Relaxed crystal structures

FeCoNi3 (Cm), relaxed in r2SCAN:
{"group": "Cm", "cell": {"a": 7.769, "b": 3.529, "c": 5.488, "beta": 133.95}, "sites": [["Fe", "2a", 0, 0, 0], ["Co", "2a", 0.407, 0, 0.2111], ["Ni", "2a", 0.2025, 0, 0.6048], ["Ni", "2a", 0.601, 0, 0.7965], ["Ni", "2a", 0.8016, 0, 0.4005]]}
